Relaxed crystal structures

Mg3GaN (Pm-3m), relaxed in HSE06:
{"group": "Pm-3m", "cell": {"a": 4.271}, "sites": [["Mg", "3c", 0, 0.5, 0.5], ["Ga", "1a", 0, 0, 0], ["N", "1b", 0.5, 0.5, 0.5]]}
